Relaxed structures from a DFT study of these cases:
- a layer of atomic H on the stepped Ir(211) surface; 9.6 H atoms/nm²
- subsurface interstitial H under the stepped Ir(211) surface
- inward diffusion of H at the stepped Ir(211) surface
- outward diffusion of H at the stepped Ir(211) surface
- the transition state for diffusion of H into the stepped Ir(211) surface

They can include metastable forms, forms that only their symmetry keeps from distorting, and reference structures, such as a clean host or a free molecule. Many lattices were held, and may come from another functional. Learned potentials proposed many of the starting structures, and made any amorphous part.

A slab (7 H and 56 Ir atoms), relaxed in rev-vdW-DF2 with the first 16 atoms held:
63
Lattice="8.6346 0 0 -1.7269 8.4602 0 0 0 23.7" pbc="T T F"
Ir 4.317 1.762 5.5
Ir 6.044 3.878 5.5
Ir -0.864 5.993 5.5
Ir 0.864 8.108 5.5
Ir 6.908 1.41 6.288
Ir 0 3.525 6.288
Ir 1.727 5.64 6.288
Ir 3.454 7.755 6.288
Ir 0.864 1.058 7.076
Ir 2.59 3.173 7.076
Ir 4.317 5.288 7.076
Ir 6.044 7.403 7.076
Ir 3.454 0.705 7.865
Ir 5.181 2.82 7.865
Ir 6.908 4.935 7.865
Ir 0 7.05 7.865
Ir 6.063 0.337 8.625
Ir 7.79 2.452 8.624
Ir 0.883 4.566 8.624
Ir 2.61 6.681 8.624
Ir 1.739 2.102 9.428
Ir 3.467 4.219 9.425
Ir 5.196 6.335 9.428
Ir -1.713 8.449 9.422
Ir 4.326 1.756 10.208
Ir 6.052 3.871 10.208
Ir -0.854 5.984 10.205
Ir 0.873 8.1 10.205
Ir 6.913 1.405 10.966
Ir 0.008 3.519 10.968
Ir 1.735 5.633 10.971
Ir 3.461 7.749 10.968
Ir 0.859 1.057 11.783
Ir 2.588 3.173 11.783
Ir 4.316 5.29 11.784
Ir 6.044 7.407 11.783
Ir -0.001 7.051 12.548
Ir 3.445 0.707 12.555
Ir 5.173 2.826 12.554
Ir 6.904 4.943 12.555
Ir 6.071 0.33 13.337
Ir 7.799 2.445 13.337
Ir 0.891 4.559 13.34
Ir 2.618 6.676 13.34
Ir 1.767 2.076 14.194
Ir 3.49 4.2 14.186
Ir 5.226 6.314 14.194
Ir -1.707 8.443 14.17
Ir 4.331 1.752 14.858
Ir 6.057 3.867 14.858
Ir -0.854 5.998 14.859
Ir 0.86 8.097 14.859
Ir 6.855 1.452 15.62
Ir -0.051 3.558 15.643
Ir 1.673 5.683 15.643
Ir 3.411 7.799 15.643
H 1.345 2.45 15.886
H 3.051 4.558 15.886
H 4.776 6.652 15.886
H 6.202 0.241 16.789
H 7.912 2.335 16.788
H 0.911 4.54 16.815
H 2.641 6.659 16.815

A slab (7 H and 56 Ir atoms), relaxed in rev-vdW-DF2 with the first 16 atoms held:
63
Lattice="8.6346 0 0 -1.7269 8.4602 0 0 0 23.7" pbc="T T F"
Ir 4.317 1.762 5.5
Ir 6.044 3.878 5.5
Ir -0.864 5.993 5.5
Ir 0.864 8.108 5.5
Ir 6.908 1.41 6.288
Ir 0 3.525 6.288
Ir 1.727 5.64 6.288
Ir 3.454 7.755 6.288
Ir 0.864 1.058 7.076
Ir 2.59 3.173 7.076
Ir 4.317 5.288 7.076
Ir 6.044 7.403 7.076
Ir 3.454 0.705 7.865
Ir 5.181 2.82 7.865
Ir 6.908 4.935 7.865
Ir 0 7.05 7.865
Ir 6.063 0.337 8.628
Ir 7.793 2.45 8.625
Ir 0.883 4.567 8.628
Ir 2.613 6.679 8.625
Ir 1.737 2.104 9.43
Ir 3.465 4.221 9.436
Ir 5.193 6.337 9.428
Ir -1.714 8.45 9.431
Ir 4.324 1.757 10.215
Ir 6.049 3.871 10.186
Ir -0.856 5.985 10.213
Ir 0.873 8.101 10.183
Ir 6.912 1.406 10.968
Ir 0.006 3.521 10.972
Ir 1.732 5.635 10.974
Ir 3.46 7.751 10.971
Ir 0.865 1.056 11.793
Ir 2.6 3.161 11.785
Ir 4.321 5.289 11.794
Ir 6.057 7.394 11.778
Ir 3.449 0.703 12.558
Ir 5.172 2.827 12.566
Ir 6.904 4.938 12.556
Ir 0.001 7.053 12.556
Ir 6.068 0.334 13.326
Ir 7.793 2.449 13.33
Ir 0.884 4.568 13.335
Ir 2.611 6.679 13.336
Ir 1.733 2.103 14.167
Ir 3.491 4.206 14.188
Ir 5.191 6.344 14.165
Ir -1.711 8.45 14.165
Ir 4.301 1.763 14.929
Ir 6.064 3.875 14.861
Ir -0.887 6.014 14.923
Ir 0.861 8.107 14.858
Ir 6.875 1.44 15.618
Ir -0.051 3.551 15.62
Ir 1.691 5.67 15.648
Ir 3.417 7.796 15.62
H 3.078 4.564 15.883
H 3.886 2.083 16.446
H 7.328 6.357 16.433
H 6.4 0.064 16.692
H 8.135 2.171 16.686
H 1.039 4.418 16.773
H 2.786 6.565 16.774

A slab (7 H and 56 Ir atoms), relaxed in rev-vdW-DF2 with the first 16 atoms held:
63
Lattice="8.6346 0 0 -1.7269 8.4602 0 0 0 23.7" pbc="T T F"
Ir 4.317 1.762 5.5
Ir 6.044 3.878 5.5
Ir -0.864 5.993 5.5
Ir 0.864 8.108 5.5
Ir 6.908 1.41 6.288
Ir 0 3.525 6.288
Ir 1.727 5.64 6.288
Ir 3.454 7.755 6.288
Ir 0.864 1.058 7.076
Ir 2.59 3.173 7.076
Ir 4.317 5.288 7.076
Ir 6.044 7.403 7.076
Ir 3.454 0.705 7.865
Ir 5.181 2.82 7.865
Ir 6.908 4.935 7.865
Ir 0 7.05 7.865
Ir 6.066 0.334 8.625
Ir 7.793 2.453 8.627
Ir 0.884 4.566 8.625
Ir 2.608 6.679 8.627
Ir 1.737 2.107 9.434
Ir 3.464 4.222 9.434
Ir 5.193 6.336 9.434
Ir -1.716 8.45 9.433
Ir 4.324 1.757 10.184
Ir 6.046 3.865 10.202
Ir -0.856 5.986 10.191
Ir 0.876 8.108 10.202
Ir 6.914 1.407 10.971
Ir 0.004 3.523 10.974
Ir 1.73 5.636 10.974
Ir 3.458 7.75 10.971
Ir 0.876 1.043 11.787
Ir 2.601 3.164 11.789
Ir 4.334 5.278 11.788
Ir 6.052 7.397 11.796
Ir 3.45 0.705 12.556
Ir 5.18 2.824 12.556
Ir 6.91 4.939 12.57
Ir -0.004 7.047 12.569
Ir 6.066 0.335 13.329
Ir 7.794 2.456 13.326
Ir 0.883 4.566 13.326
Ir 2.606 6.678 13.326
Ir 0.007 0.001 14.161
Ir 1.739 2.114 14.169
Ir 3.457 4.219 14.169
Ir 5.181 6.338 14.161
Ir 4.315 1.764 14.853
Ir 6.018 3.887 14.924
Ir -0.876 6.003 14.919
Ir 0.849 8.132 14.924
Ir 6.865 1.44 15.615
Ir -0.034 3.55 15.62
Ir 1.695 5.668 15.62
Ir 3.416 7.791 15.615
H 2.155 0.026 16.431
H 5.587 4.229 16.431
H 7.33 6.353 16.425
H 6.405 0.058 16.679
H 8.142 2.163 16.675
H 1.248 4.268 16.668
H 2.962 6.395 16.675

A slab (7 H and 56 Ir atoms), relaxed in rev-vdW-DF2 with the first 16 atoms held:
63
Lattice="8.6346 0 0 -1.7269 8.4602 0 0 0 23.7" pbc="T T F"
Ir 4.317 1.762 5.5
Ir 6.044 3.878 5.5
Ir -0.864 5.993 5.5
Ir 0.864 8.108 5.5
Ir 6.908 1.41 6.288
Ir 0 3.525 6.288
Ir 1.727 5.64 6.288
Ir 3.454 7.755 6.288
Ir 0.864 1.058 7.076
Ir 2.59 3.173 7.076
Ir 4.317 5.288 7.076
Ir 6.044 7.403 7.076
Ir 3.454 0.705 7.865
Ir 5.181 2.82 7.865
Ir 6.908 4.935 7.865
Ir 0 7.05 7.865
Ir 6.064 0.337 8.624
Ir 7.792 2.453 8.626
Ir 0.883 4.565 8.626
Ir 2.61 6.68 8.625
Ir 1.739 2.104 9.427
Ir 3.467 4.22 9.428
Ir 5.196 6.335 9.424
Ir -1.714 8.449 9.424
Ir 4.324 1.756 10.207
Ir 6.052 3.87 10.206
Ir -0.853 5.984 10.204
Ir 0.872 8.103 10.205
Ir 6.915 1.405 10.967
Ir 0.007 3.519 10.974
Ir 1.734 5.634 10.972
Ir 3.459 7.75 10.967
Ir 0.86 1.056 11.781
Ir 2.591 3.173 11.782
Ir 4.318 5.292 11.783
Ir 6.043 7.403 11.777
Ir 3.447 0.708 12.55
Ir -0.002 7.042 12.548
Ir 5.181 2.829 12.554
Ir 6.909 4.936 12.555
Ir 6.076 0.33 13.331
Ir 7.8 2.447 13.343
Ir 0.889 4.558 13.345
Ir 2.616 6.675 13.337
Ir 1.765 2.08 14.174
Ir 3.493 4.198 14.184
Ir 5.2 6.337 14.163
Ir -1.707 8.438 14.168
Ir 4.331 1.745 14.857
Ir 6.02 3.87 14.868
Ir -0.863 6.035 14.87
Ir 0.863 8.1 14.856
Ir 6.856 1.419 15.619
Ir 1.705 5.687 15.647
Ir 3.412 7.8 15.617
Ir -0.017 3.525 15.688
H 1.347 2.45 15.899
H 3.07 4.548 15.882
H 7.232 4.651 16.148
H 6.378 0.068 16.711
H 7.968 2.264 16.784
H 0.997 4.485 16.815
H 2.774 6.582 16.788

A slab (7 H and 56 Ir atoms), relaxed in rev-vdW-DF2 with the first 16 atoms held:
63
Lattice="8.6346 0 0 -1.7269 8.4602 0 0 0 23.7" pbc="T T F"
Ir 4.317 1.762 5.5
Ir 6.044 3.878 5.5
Ir -0.864 5.993 5.5
Ir 0.864 8.108 5.5
Ir 6.908 1.41 6.288
Ir 0 3.525 6.288
Ir 1.727 5.64 6.288
Ir 3.454 7.755 6.288
Ir 0.864 1.058 7.076
Ir 2.59 3.173 7.076
Ir 4.317 5.288 7.076
Ir 6.044 7.403 7.076
Ir 3.454 0.705 7.865
Ir 5.181 2.82 7.865
Ir 6.908 4.935 7.865
Ir 0 7.05 7.865
Ir 6.062 0.336 8.628
Ir 7.792 2.453 8.628
Ir 0.885 4.566 8.626
Ir 2.61 6.681 8.625
Ir 1.739 2.104 9.427
Ir 3.467 4.222 9.429
Ir 5.195 6.336 9.424
Ir -1.715 8.448 9.425
Ir 4.323 1.757 10.211
Ir 6.051 3.872 10.209
Ir -0.853 5.983 10.202
Ir 0.873 8.102 10.204
Ir 6.913 1.406 10.977
Ir 0.007 3.518 10.97
Ir 1.733 5.636 10.974
Ir 3.461 7.751 10.967
Ir 0.86 1.055 11.782
Ir 2.587 3.177 11.785
Ir 4.314 5.294 11.784
Ir 6.044 7.404 11.778
Ir 5.179 2.826 12.546
Ir 6.913 4.939 12.547
Ir 0.002 7.046 12.549
Ir 3.443 0.706 12.556
Ir 6.072 0.325 13.333
Ir 7.801 2.448 13.337
Ir 0.892 4.568 13.355
Ir 2.611 6.673 13.351
Ir 1.764 2.086 14.187
Ir 3.493 4.202 14.169
Ir 5.202 6.329 14.169
Ir -1.707 8.436 14.172
Ir 0.862 8.118 14.849
Ir 4.333 1.762 14.855
Ir 6.046 3.884 14.854
Ir -0.89 5.991 14.85
Ir 6.852 1.446 15.614
Ir -0.069 3.535 15.642
Ir 3.434 7.823 15.613
Ir 1.665 5.71 15.746
H 3.049 4.52 15.831
H 1.33 2.425 15.876
H 6.382 0.084 16.713
H 2.916 6.469 16.738
H 7.914 2.319 16.793
H 1.053 4.43 16.791
H 0.884 6.409 16.962

A slab (7 H and 56 Ir atoms), relaxed in rev-vdW-DF2 with the first 16 atoms held:
63
Lattice="8.6346 0 0 -1.7269 8.4602 0 0 0 23.7" pbc="T T F"
Ir 4.317 1.762 5.5
Ir 6.044 3.878 5.5
Ir -0.864 5.993 5.5
Ir 0.864 8.108 5.5
Ir 6.908 1.41 6.288
Ir 0 3.525 6.288
Ir 1.727 5.64 6.288
Ir 3.454 7.755 6.288
Ir 0.864 1.058 7.076
Ir 2.59 3.173 7.076
Ir 4.317 5.288 7.076
Ir 6.044 7.403 7.076
Ir 3.454 0.705 7.865
Ir 5.181 2.82 7.865
Ir 6.908 4.935 7.865
Ir 0 7.05 7.865
Ir 6.062 0.338 8.625
Ir 7.789 2.452 8.625
Ir 0.881 4.568 8.625
Ir 2.609 6.683 8.625
Ir 1.731 2.099 9.415
Ir 3.471 4.23 9.415
Ir 5.194 6.339 9.428
Ir -1.718 8.449 9.428
Ir 4.328 1.754 10.209
Ir 6.05 3.87 10.21
Ir -0.856 5.987 10.205
Ir 0.872 8.104 10.21
Ir 6.914 1.407 10.974
Ir 0.002 3.518 10.972
Ir 1.734 5.639 10.971
Ir 3.458 7.749 10.974
Ir 2.602 3.163 11.698
Ir 0.863 1.057 11.791
Ir 4.318 5.288 11.791
Ir 6.04 7.406 11.785
Ir 6.903 4.936 12.547
Ir -0.002 7.054 12.547
Ir 3.442 0.714 12.568
Ir 5.169 2.83 12.568
Ir 6.07 0.331 13.337
Ir 0.832 4.608 13.342
Ir 7.804 2.438 13.352
Ir 2.626 6.671 13.352
H 2.238 3.457 13.466
Ir 5.216 6.341 14.177
Ir -1.716 8.426 14.176
Ir 1.727 1.989 14.342
Ir 3.577 4.254 14.339
Ir 4.336 1.747 14.878
Ir 6.081 3.881 14.871
Ir -0.873 6 14.871
Ir 0.866 8.07 14.871
Ir 6.852 1.437 15.63
Ir 3.416 7.804 15.63
Ir -0.057 3.565 15.676
Ir 1.677 5.688 15.676
H 1.322 2.419 15.994
H 3.076 4.566 15.991
H 6.367 0.089 16.729
H 7.872 2.352 16.81
H 0.892 4.56 16.849
H 2.725 6.621 16.81

A slab (7 H and 56 Ir atoms), relaxed in rev-vdW-DF2 with the first 16 atoms held:
63
Lattice="8.6346 0 0 -1.7269 8.4602 0 0 0 23.7" pbc="T T F"
Ir 4.317 1.762 5.5
Ir 6.044 3.878 5.5
Ir -0.864 5.993 5.5
Ir 0.864 8.108 5.5
Ir 6.908 1.41 6.288
Ir 0 3.525 6.288
Ir 1.727 5.64 6.288
Ir 3.454 7.755 6.288
Ir 0.864 1.058 7.076
Ir 2.59 3.173 7.076
Ir 4.317 5.288 7.076
Ir 6.044 7.403 7.076
Ir 3.454 0.705 7.865
Ir 5.181 2.82 7.865
Ir 6.908 4.935 7.865
Ir 0 7.05 7.865
Ir 6.063 0.339 8.624
Ir 7.79 2.451 8.625
Ir 0.882 4.565 8.625
Ir 2.61 6.683 8.625
Ir 1.736 2.103 9.427
Ir 3.467 4.22 9.423
Ir 5.195 6.338 9.423
Ir -1.716 8.449 9.425
Ir 4.325 1.759 10.211
Ir 6.05 3.869 10.208
Ir -0.854 5.984 10.204
Ir 0.872 8.103 10.207
Ir 1.723 5.644 10.948
Ir 6.916 1.404 10.97
Ir 0.002 3.515 10.971
Ir 3.462 7.755 10.967
Ir 0.861 1.056 11.789
Ir 2.591 3.144 11.769
Ir 4.347 5.294 11.768
Ir 6.043 7.404 11.783
Ir -0.007 7.053 12.547
Ir 3.446 0.708 12.56
Ir 5.178 2.826 12.564
Ir 6.909 4.935 12.551
H 2.637 4.872 12.905
Ir 6.081 0.327 13.342
Ir 7.803 2.438 13.348
Ir 0.846 4.553 13.36
Ir 2.621 6.718 13.355
Ir 1.765 2.071 14.212
Ir 5.216 6.334 14.187
Ir -1.705 8.436 14.182
Ir 3.536 4.173 14.331
Ir 4.339 1.739 14.87
Ir 6.071 3.881 14.868
Ir -0.869 6.004 14.866
Ir 0.857 8.093 14.864
Ir 6.862 1.435 15.633
Ir 3.419 7.8 15.635
Ir -0.049 3.555 15.661
Ir 1.675 5.694 15.677
H 1.343 2.43 15.898
H 3.042 4.556 15.984
H 6.367 0.095 16.734
H 7.907 2.328 16.802
H 0.899 4.553 16.836
H 2.723 6.613 16.813

A slab (7 H and 56 Ir atoms), relaxed in rev-vdW-DF2 with the first 16 atoms held:
63
Lattice="8.6346 0 0 -1.7269 8.4602 0 0 0 23.7" pbc="T T F"
Ir 4.317 1.762 5.5
Ir 6.044 3.878 5.5
Ir -0.864 5.993 5.5
Ir 0.864 8.108 5.5
Ir 6.908 1.41 6.288
Ir 0 3.525 6.288
Ir 1.727 5.64 6.288
Ir 3.454 7.755 6.288
Ir 0.864 1.058 7.076
Ir 2.59 3.173 7.076
Ir 4.317 5.288 7.076
Ir 6.044 7.403 7.076
Ir 3.454 0.705 7.865
Ir 5.181 2.82 7.865
Ir 6.908 4.935 7.865
Ir 0 7.05 7.865
Ir 6.06 0.339 8.626
Ir 7.789 2.454 8.622
Ir 0.882 4.566 8.621
Ir 2.608 6.684 8.627
Ir 1.735 2.107 9.435
Ir 3.461 4.215 9.413
Ir 5.192 6.339 9.414
Ir -1.71 8.457 9.41
Ir 4.324 1.757 10.212
Ir 6.05 3.871 10.204
Ir -0.855 5.985 10.2
Ir 0.872 8.102 10.21
Ir 6.911 1.411 10.97
Ir 0.006 3.519 10.974
Ir 1.727 5.635 10.974
Ir 3.46 7.749 10.976
Ir 4.278 5.261 11.74
Ir 6.064 7.444 11.738
Ir 0.861 1.057 11.792
Ir 2.588 3.17 11.792
Ir 6.937 4.916 12.545
Ir 3.445 0.708 12.561
Ir 5.177 2.83 12.567
Ir -0.001 7.045 12.557
H 5.444 6.119 12.915
Ir 6.077 0.323 13.348
Ir 7.797 2.443 13.349
Ir 0.892 4.561 13.353
Ir 2.622 6.675 13.353
Ir 1.76 2.08 14.21
Ir 3.496 4.208 14.21
Ir -1.713 8.432 14.189
Ir 5.198 6.352 14.593
Ir 4.322 1.751 14.866
Ir 6.047 3.882 14.88
Ir -0.863 6.008 14.884
Ir 0.858 8.107 14.864
Ir 6.846 1.455 15.629
Ir -0.051 3.554 15.654
Ir 1.675 5.688 15.652
Ir 3.382 7.825 15.671
H 1.344 2.449 15.903
H 3.035 4.525 15.894
H 6.266 0.177 16.783
H 7.912 2.336 16.797
H 0.907 4.539 16.822
H 2.693 6.625 16.824

A slab (7 H and 56 Ir atoms), relaxed in rev-vdW-DF2 with the first 16 atoms held:
63
Lattice="8.6346 0 0 -1.7269 8.4602 0 0 0 23.7" pbc="T T F"
Ir 4.317 1.762 5.5
Ir 6.044 3.878 5.5
Ir -0.864 5.993 5.5
Ir 0.864 8.108 5.5
Ir 6.908 1.41 6.288
Ir 0 3.525 6.288
Ir 1.727 5.64 6.288
Ir 3.454 7.755 6.288
Ir 0.864 1.058 7.076
Ir 2.59 3.173 7.076
Ir 4.317 5.288 7.076
Ir 6.044 7.403 7.076
Ir 3.454 0.705 7.865
Ir 5.181 2.82 7.865
Ir 6.908 4.935 7.865
Ir 0 7.05 7.865
Ir 6.062 0.335 8.626
Ir 7.791 2.451 8.625
Ir 0.884 4.566 8.625
Ir 2.612 6.683 8.627
Ir 1.739 2.104 9.43
Ir 3.468 4.221 9.428
Ir 5.197 6.335 9.424
Ir -1.714 8.447 9.424
Ir 4.322 1.756 10.207
Ir 6.052 3.87 10.205
Ir -0.854 5.984 10.203
Ir 0.872 8.104 10.205
Ir 6.912 1.401 10.962
Ir 0.005 3.52 10.966
Ir 1.737 5.637 10.965
Ir 3.461 7.748 10.97
Ir 0.863 1.057 11.786
Ir 2.589 3.169 11.787
Ir 4.32 5.288 11.785
Ir 6.045 7.401 11.779
Ir 3.449 0.705 12.554
Ir 5.17 2.832 12.559
Ir 6.907 4.937 12.55
Ir -0.008 7.054 12.55
Ir 6.079 0.318 13.344
Ir 7.735 2.414 13.297
Ir 0.906 4.631 13.297
Ir 2.627 6.67 13.349
Ir 1.833 2.018 14.242
H 0.445 3.17 14.244
Ir 3.495 4.194 14.2
Ir 5.209 6.326 14.174
Ir -1.706 8.437 14.176
Ir 4.357 1.738 14.868
Ir 6.051 3.89 14.865
Ir -0.877 5.998 14.869
Ir 0.873 8.07 14.865
Ir 6.854 1.43 15.638
Ir 3.425 7.788 15.624
Ir 1.688 5.682 15.664
Ir -0.115 3.599 15.82
H 1.315 2.455 15.921
H 3.051 4.523 15.887
H 6.38 0.075 16.724
H 2.771 6.569 16.792
H 7.865 2.323 16.87
H 0.921 4.575 16.893

A slab (7 H and 56 Ir atoms), relaxed in rev-vdW-DF2 with the first 16 atoms held:
63
Lattice="8.6346 0 0 -1.7269 8.4602 0 0 0 23.7" pbc="T T F"
Ir 4.317 1.762 5.5
Ir 6.044 3.878 5.5
Ir -0.864 5.993 5.5
Ir 0.864 8.108 5.5
Ir 6.908 1.41 6.288
Ir 0 3.525 6.288
Ir 1.727 5.64 6.288
Ir 3.454 7.755 6.288
Ir 0.864 1.058 7.076
Ir 2.59 3.173 7.076
Ir 4.317 5.288 7.076
Ir 6.044 7.403 7.076
Ir 3.454 0.705 7.865
Ir 5.181 2.82 7.865
Ir 6.908 4.935 7.865
Ir 0 7.05 7.865
Ir 6.065 0.336 8.619
Ir 7.793 2.455 8.625
Ir 0.884 4.566 8.627
Ir 2.607 6.679 8.625
Ir 1.737 2.104 9.432
Ir 3.466 4.222 9.432
Ir 5.198 6.336 9.425
Ir -1.714 8.445 9.425
Ir 4.307 1.771 10.185
Ir 6.053 3.876 10.205
Ir -0.851 5.983 10.207
Ir 0.867 8.099 10.205
Ir 6.952 1.417 10.955
Ir 0.01 3.523 10.979
Ir 1.731 5.631 10.979
Ir 3.456 7.711 10.954
Ir 0.86 1.056 11.792
Ir 2.584 3.178 11.794
Ir 4.319 5.292 11.792
Ir 6.055 7.394 11.786
H 5.275 0.976 11.875
Ir 3.404 0.705 12.579
Ir 5.171 2.869 12.579
Ir 6.914 4.937 12.556
Ir 0 7.044 12.556
Ir 6.104 0.305 13.396
Ir 7.806 2.448 13.356
Ir 0.892 4.56 13.358
Ir 2.617 6.668 13.356
Ir 1.768 2.078 14.212
Ir 3.498 4.198 14.211
Ir 5.213 6.324 14.189
Ir -1.7 8.434 14.189
Ir 4.334 1.75 14.883
Ir 6.061 3.886 14.874
Ir -0.868 5.996 14.872
Ir 0.859 8.09 14.874
Ir 6.86 1.447 15.641
Ir 3.409 7.797 15.641
Ir -0.052 3.56 15.662
Ir 1.684 5.686 15.662
H 1.343 2.45 15.902
H 3.05 4.54 15.902
H 6.345 0.109 16.741
H 7.913 2.338 16.811
H 0.912 4.546 16.832
H 2.748 6.587 16.811

A slab (7 H and 56 Ir atoms), relaxed in rev-vdW-DF2 with the first 16 atoms held:
63
Lattice="8.6346 0 0 -1.7269 8.4602 0 0 0 23.7" pbc="T T F"
Ir 4.317 1.762 5.5
Ir 6.044 3.878 5.5
Ir -0.864 5.993 5.5
Ir 0.864 8.108 5.5
Ir 6.908 1.41 6.288
Ir 0 3.525 6.288
Ir 1.727 5.64 6.288
Ir 3.454 7.755 6.288
Ir 0.864 1.058 7.076
Ir 2.59 3.173 7.076
Ir 4.317 5.288 7.076
Ir 6.044 7.403 7.076
Ir 3.454 0.705 7.865
Ir 5.181 2.82 7.865
Ir 6.908 4.935 7.865
Ir 0 7.05 7.865
Ir 6.055 0.331 8.614
Ir 7.796 2.461 8.616
Ir 0.886 4.568 8.628
Ir 2.608 6.679 8.628
Ir 1.738 2.105 9.432
Ir 3.466 4.222 9.43
Ir 5.194 6.336 9.427
Ir -1.704 8.439 9.421
Ir 4.319 1.76 10.209
Ir 6.048 3.875 10.207
Ir -0.852 5.981 10.207
Ir 0.875 8.103 10.21
Ir 6.936 1.386 10.887
Ir 0.008 3.524 10.978
Ir 1.733 5.636 10.979
Ir 3.455 7.748 10.973
Ir 0.867 1.053 11.792
Ir 2.574 3.175 11.787
Ir 4.313 5.307 11.784
Ir 6.05 7.398 11.787
Ir 3.442 0.708 12.564
H 6.478 1.762 12.568
Ir 5.093 2.897 12.571
Ir 6.911 4.94 12.556
Ir -0.001 7.048 12.554
Ir 6.061 0.244 13.398
Ir 7.88 2.474 13.403
Ir 0.898 4.57 13.361
Ir 2.612 6.667 13.359
Ir 1.781 2.072 14.226
Ir 3.494 4.205 14.234
Ir 5.219 6.314 14.196
Ir -1.697 8.428 14.194
Ir 4.341 1.747 14.88
Ir 6.063 3.879 14.878
Ir -0.865 5.996 14.872
Ir 0.86 8.092 14.87
Ir 6.861 1.435 15.647
Ir -0.04 3.562 15.679
Ir 1.683 5.688 15.675
Ir 3.405 7.794 15.655
H 1.363 2.453 15.915
H 3.051 4.544 15.919
H 6.351 0.103 16.75
H 7.916 2.327 16.811
H 2.729 6.588 16.831
H 0.913 4.56 16.855

A slab (7 H and 56 Ir atoms), relaxed in rev-vdW-DF2 with the first 16 atoms held:
63
Lattice="8.6346 0 0 -1.7269 8.4602 0 0 0 23.7" pbc="T T F"
Ir 4.317 1.762 5.5
Ir 6.044 3.878 5.5
Ir -0.864 5.993 5.5
Ir 0.864 8.108 5.5
Ir 6.908 1.41 6.288
Ir 0 3.525 6.288
Ir 1.727 5.64 6.288
Ir 3.454 7.755 6.288
Ir 0.864 1.058 7.076
Ir 2.59 3.173 7.076
Ir 4.317 5.288 7.076
Ir 6.044 7.403 7.076
Ir 3.454 0.705 7.865
Ir 5.181 2.82 7.865
Ir 6.908 4.935 7.865
Ir 0 7.05 7.865
Ir 6.066 0.335 8.629
Ir 7.787 2.443 8.614
Ir 0.88 4.569 8.623
Ir 2.617 6.687 8.614
Ir 1.741 2.104 9.429
Ir 3.468 4.219 9.429
Ir 5.196 6.334 9.428
Ir -1.713 8.447 9.428
Ir 4.33 1.753 10.208
Ir 6.041 3.873 10.208
Ir -0.854 5.985 10.208
Ir 0.868 8.112 10.208
Ir -0.071 3.472 10.934
Ir 1.765 5.72 10.934
Ir 6.911 1.389 10.978
Ir 3.475 7.757 10.978
Ir 0.864 1.051 11.797
Ir 2.665 3.112 11.809
H 1.291 4.233 11.778
Ir 4.324 5.288 11.796
Ir 6.049 7.399 11.789
Ir 3.452 0.691 12.575
Ir 5.194 2.825 12.575
Ir 6.913 4.938 12.561
Ir -0.002 7.045 12.561
Ir 6.081 0.322 13.355
Ir 7.804 2.436 13.359
Ir 2.628 6.671 13.359
Ir 0.874 4.574 13.475
Ir 1.771 2.068 14.231
Ir 3.509 4.195 14.231
Ir 5.215 6.326 14.19
Ir -1.702 8.431 14.191
Ir 4.342 1.742 14.875
Ir 6.063 3.88 14.873
Ir -0.875 6.002 14.887
Ir 0.865 8.089 14.873
Ir 6.857 1.438 15.643
Ir 3.416 7.798 15.642
Ir -0.057 3.536 15.692
Ir 1.704 5.693 15.692
H 1.344 2.424 15.922
H 3.075 4.543 15.921
H 6.37 0.086 16.734
H 7.886 2.321 16.84
H 0.913 4.542 16.846
H 2.757 6.614 16.84

A slab (7 H and 56 Ir atoms), relaxed in rev-vdW-DF2 with the first 16 atoms held:
63
Lattice="8.6346 0 0 -1.7269 8.4602 0 0 0 23.7" pbc="T T F"
Ir 4.317 1.762 5.5
Ir 6.044 3.878 5.5
Ir -0.864 5.993 5.5
Ir 0.864 8.108 5.5
Ir 6.908 1.41 6.288
Ir 0 3.525 6.288
Ir 1.727 5.64 6.288
Ir 3.454 7.755 6.288
Ir 0.864 1.058 7.076
Ir 2.59 3.173 7.076
Ir 4.317 5.288 7.076
Ir 6.044 7.403 7.076
Ir 3.454 0.705 7.865
Ir 5.181 2.82 7.865
Ir 6.908 4.935 7.865
Ir 0 7.05 7.865
Ir 6.06 0.335 8.624
Ir 7.793 2.451 8.62
Ir 0.886 4.568 8.626
Ir 2.61 6.681 8.627
Ir 1.74 2.1 9.43
Ir 3.465 4.22 9.432
Ir 5.194 6.337 9.427
Ir -1.712 8.448 9.425
Ir 4.319 1.754 10.208
Ir 6.034 3.885 10.183
Ir -0.851 5.99 10.203
Ir 0.874 8.1 10.209
Ir 6.91 1.365 10.954
Ir 0.047 3.53 10.96
Ir 1.737 5.637 10.979
Ir 3.457 7.746 10.974
Ir 0.872 1.047 11.792
Ir 2.589 3.171 11.794
Ir 4.313 5.294 11.792
Ir 6.045 7.404 11.786
H 7.012 3.073 11.871
Ir 3.445 0.705 12.563
Ir 5.135 2.826 12.579
Ir 6.906 4.975 12.573
Ir 0.004 7.047 12.555
Ir 6.074 0.318 13.35
Ir 7.828 2.42 13.404
Ir 0.898 4.564 13.359
Ir 2.621 6.674 13.355
Ir 1.772 2.075 14.214
Ir 3.502 4.199 14.213
Ir 5.209 6.328 14.185
Ir -1.701 8.428 14.188
Ir 4.336 1.743 14.877
Ir 6.057 3.882 14.883
Ir -0.863 5.996 14.877
Ir 0.862 8.092 14.87
Ir 6.852 1.432 15.641
Ir 3.412 7.8 15.638
Ir -0.043 3.559 15.667
Ir 1.685 5.685 15.662
H 1.353 2.447 15.906
H 3.055 4.542 15.902
H 6.35 0.092 16.747
H 7.906 2.336 16.804
H 0.917 4.548 16.841
H 2.746 6.591 16.806
